Relaxed structures: LiSr2CuO4

In LiSr2CuO4, one Li atom in 4 was replaced by Na, Mg or K. All runs used one cell of 32 atoms, in which the atoms and the lattice relaxed.

Na substituting for Li in LiSr2CuO4 (P4/mmm), 1 in 4, relaxed in r2SCAN:
{"group": "I4/mmm", "cell": {"a": 7.902, "c": 13.642}, "sites": [["Cu", "4c", 0, 0.5, 0], ["Cu", "4d", 0, 0.5, 0.25], ["Li", "2b", 0, 0, 0.5], ["Li", "4e", 0, 0, 0.2498], ["Na", "2a", 0, 0, 0], ["O", "8i", 0, 0.2705, 0], ["O", "8j", 0, 0.2623, 0.5], ["O", "16n", 0, 0.2634, 0.2496], ["Sr", "16m", 0.2484, 0.2484, 0.375]]}

Na substituting for Li in LiSr2CuO4 (P4/mmm), 1 in 4, relaxed in PBEsol:
{"group": "I4/mmm", "cell": {"a": 7.863, "c": 13.548}, "sites": [["Cu", "4c", 0, 0.5, 0], ["Cu", "4d", 0, 0.5, 0.25], ["Li", "2b", 0, 0, 0.5], ["Li", "4e", 0, 0, 0.25], ["Na", "2a", 0, 0, 0], ["O", "8i", 0, 0.27, 0], ["O", "8j", 0, 0.2614, 0.5], ["O", "16n", 0, 0.2625, 0.2496], ["Sr", "16m", 0.2483, 0.2483, 0.375]]}

Mg substituting for Li in LiSr2CuO4 (P4/mmm), 1 in 4, spin-polarized, relaxed in r2SCAN:
{"group": "I4/mmm", "cell": {"a": 7.856, "c": 13.689}, "sites": [["Cu", "4c", 0, 0.5, 0], ["Cu", "4d", 0, 0.5, 0.25], ["Li", "2b", 0, 0, 0.5], ["Li", "4e", 0, 0, 0.2479], ["Mg", "2a", 0, 0, 0], ["O", "8i", 0, 0.2539, 0], ["O", "8j", 0, 0.2597, 0.5], ["O", "16n", 0, 0.2623, 0.2485], ["Sr", "16m", 0.2455, 0.2455, 0.3745]]}

Mg substituting for Li in LiSr2CuO4 (P4/mmm), 1 in 4, spin-polarized, relaxed in PBEsol:
{"group": "I4/mmm", "cell": {"a": 7.816, "c": 13.595}, "sites": [["Cu", "4c", 0, 0.5, 0], ["Cu", "4d", 0, 0.5, 0.25], ["Li", "2b", 0, 0, 0.5], ["Li", "4e", 0, 0, 0.2475], ["Mg", "2a", 0, 0, 0], ["O", "8i", 0, 0.2552, 0], ["O", "8j", 0, 0.2596, 0.5], ["O", "16n", 0, 0.2606, 0.2484], ["Sr", "16m", 0.2455, 0.2455, 0.3738]]}

K substituting for Li in LiSr2CuO4 (P4/mmm), 1 in 4, relaxed in r2SCAN:
{"group": "I4mm", "cell": {"a": 7.948, "c": 13.604}, "sites": [["Cu", "4b", 0, 0.5, 0.0033], ["Cu", "4b", 0, 0.5, 0.2525], ["K", "2a", 0, 0, 0.93], ["Li", "2a", 0, 0, 0.2463], ["Li", "2a", 0, 0, 0.5055], ["Li", "2a", 0, 0, 0.7397], ["O", "8d", 0, 0.2619, 0.5026], ["O", "8d", 0, 0.2636, 0.252], ["O", "8d", 0, 0.2638, 0.7539], ["O", "8d", 0, 0.2736, 0.0034], ["Sr", "8c", 0.2419, 0.2419, 0.376], ["Sr", "8c", 0.2473, 0.2473, 0.1247]]}

K substituting for Li in LiSr2CuO4 (P4/mmm), 1 in 4, relaxed in PBEsol:
{"group": "I4mm", "cell": {"a": 7.903, "c": 13.517}, "sites": [["Cu", "4b", 0, 0.5, 0.0034], ["Cu", "4b", 0, 0.5, 0.2525], ["K", "2a", 0, 0, 0.9307], ["Li", "2a", 0, 0, 0.2464], ["Li", "2a", 0, 0, 0.5055], ["Li", "2a", 0, 0, 0.7393], ["O", "8d", 0, 0.2611, 0.5026], ["O", "8d", 0, 0.2627, 0.252], ["O", "8d", 0, 0.2628, 0.7538], ["O", "8d", 0, 0.2724, 0.0036], ["Sr", "8c", 0.242, 0.242, 0.3758], ["Sr", "8c", 0.2472, 0.2472, 0.1246]]}
